Relaxed structures from a DFT study of the aqueous cleavage of the Ge-O bond of GeCl3-OGeH3 (a cluster model of GeO2) by HCl; 3 further explicit waters, its parts already together

They can include metastable forms and fragments. Learned potentials proposed many of the starting structures.

The reactants' complex (4 Cl, 2 Ge, 10 H and 4 O atoms, singlet), relaxed in B3LYP-D4 in a continuum of water:
20
pbc="F F F"
Cl -0.635 2.11 -2.799
Ge 0.078 2.268 -0.775
Cl 0.962 4.212 -0.507
Cl -1.591 2.059 0.557
O 1.235 1 -0.441
Ge 3.104 1.019 -0.461
Cl -3.633 -1.839 1.517
O -0.674 -1.504 2.323
O 0.178 -1.394 -0.069
O -2.122 -1.478 -1.151
H 3.413 -0.467 -0.285
H 3.51 1.899 0.723
H 3.493 1.598 -1.824
H -1.647 -1.637 2.16
H -0.09 -1.45 0.931
H -0.384 -2.291 2.812
H 0.605 -0.499 -0.219
H -2.383 -0.64 -1.564
H -2.698 -1.564 -0.344
H -0.724 -1.401 -0.581

The products' complex (4 Cl, 2 Ge, 10 H and 4 O atoms, singlet), relaxed in B3LYP-D4 in a continuum of water:
20
pbc="F F F"
Cl -1.378 -2.057 0.327
Ge -1.231 -0.744 2.092
Cl -2.507 -1.331 3.783
Cl -3.043 0.584 1.188
O 0.976 0.358 -1.541
Ge 1.384 -1.375 -2.177
Cl 0.607 -1.84 2.889
O 2 0.968 0.69
O -0.287 0.796 2.152
O -1.481 1.088 -1.615
H 0.059 -1.828 -2.786
H 1.827 -2.134 -0.928
H 2.5 -1.111 -3.188
H 1.224 0.937 1.304
H -0.009 0.641 -1.545
H 2.321 1.882 0.717
H -0.848 1.536 1.859
H 1.409 0.631 -0.637
H -1.972 0.963 -0.776
H -1.55 2.037 -1.808

An intermediate (4 Cl, 2 Ge, 10 H and 4 O atoms, singlet), relaxed in B3LYP-D4 in a continuum of water:
20
pbc="F F F"
Cl 2.535 1.955 -2.31
Ge 1.419 0.915 -0.73
Cl 2.825 -0.956 -0.838
Cl 2.077 1.274 1.349
O 0.038 -0.14 -1.181
Ge -1.283 0.188 -2.436
Cl -0.085 2.75 -0.508
O -0.861 -1.256 0.964
O -1.515 1.017 1.98
O 1.322 -2.309 1.82
H -0.708 1.196 -3.435
H -2.503 0.706 -1.668
H -1.501 -1.206 -3.036
H -1.192 1.648 1.305
H -0.532 -0.908 0.064
H -0.031 -1.663 1.408
H -2.478 1.144 2.001
H -1.138 -0.403 1.46
H 1.666 -1.956 2.656
H 1.946 -1.996 1.135

An intermediate (4 Cl, 2 Ge, 10 H and 4 O atoms, singlet), relaxed in B3LYP-D4 in a continuum of water:
20
pbc="F F F"
Cl 3.043 1.274 0.659
Ge 2.286 -0.121 -0.861
Cl 4.148 0.124 -2.162
Cl 0.941 0.593 -2.435
O 0.658 -0.292 0.311
Ge 0.632 -0.675 2.164
Cl 2.582 -2.287 -0.642
O -2.883 0.61 -1.213
O -1.094 2.132 0.222
O -1.273 -1.52 -0.817
H 1.98 -1.334 2.451
H 0.439 0.69 2.822
H -0.57 -1.613 2.276
H -1.68 -2.132 -0.185
H -3.731 0.588 -0.744
H -2.32 1.245 -0.705
H -0.39 1.459 0.261
H -0.704 2.871 -0.271
H -1.951 -0.806 -0.973
H -0.111 -0.805 -0.158

An intermediate (4 Cl, 2 Ge, 10 H and 4 O atoms, singlet), relaxed in B3LYP-D4 in a continuum of water:
20
pbc="F F F"
Cl -1.53 -0.627 -3.713
Ge -0.331 -0.663 -1.769
Cl 0.627 -2.691 -2.155
Cl -2.072 -1.518 -0.567
O 0.655 -0.502 -0.058
Ge 2.474 -0.252 0.342
Cl 1.412 0.5 -2.735
O -0.613 -0.547 2.286
O -1.112 1.171 -1.331
O -1.436 1.819 1.132
H 2.746 1.239 0.15
H 3.226 -1.176 -0.609
H 2.504 -0.699 1.807
H -1.23 1.024 1.675
H -0.575 1.881 -1.724
H 0.112 -0.611 0.776
H -1.239 1.414 -0.339
H -1.261 -1.244 2.478
H 0.007 -0.549 3.033
H -2.364 2.032 1.321
